Relaxed structures from a DFT study of these cases:
- solid BF3; molecular crystal, 8 formula units per primitive cell
- gaseous BF3; 8 formula units per primitive cell

They can include metastable forms, forms that only their symmetry keeps from distorting, and reference structures, such as a clean host or a free molecule. Many lattices were held, and may come from another functional.

The crystal (BF3), relaxed in rev-vdW-DF2 with the lattice free:
{"group": "P-1", "cell": {"a": 4.667, "b": 7.3, "c": 13.988, "alpha": 85.62, "beta": 88.81, "gamma": 73.16}, "sites": [["B", "2i", 0.138, 0.7354, 0.8678], ["B", "2i", 0.1383, 0.2393, 0.6333], ["B", "2i", 0.4827, 0.7784, 0.1168], ["B", "2i", 0.4906, 0.2732, 0.3816], ["F", "2i", 0.075, 0.8469, 0.3663], ["F", "2i", 0.0768, 0.3498, 0.1291], ["F", "2i", 0.2355, 0.3046, 0.5512], ["F", "2i", 0.2414, 0.7883, 0.7838], ["F", "2i", 0.2524, 0.7715, 0.9483], ["F", "2i", 0.2571, 0.2635, 0.7156], ["F", "2i", 0.2581, 0.9246, 0.1434], ["F", "2i", 0.266, 0.7046, 0.5799], ["F", "2i", 0.2786, 0.4251, 0.3445], ["F", "2i", 0.2811, 0.1895, 0.9274], ["F", "2i", 0.4559, 0.0987, 0.379], ["F", "2i", 0.4673, 0.5999, 0.1358]]}
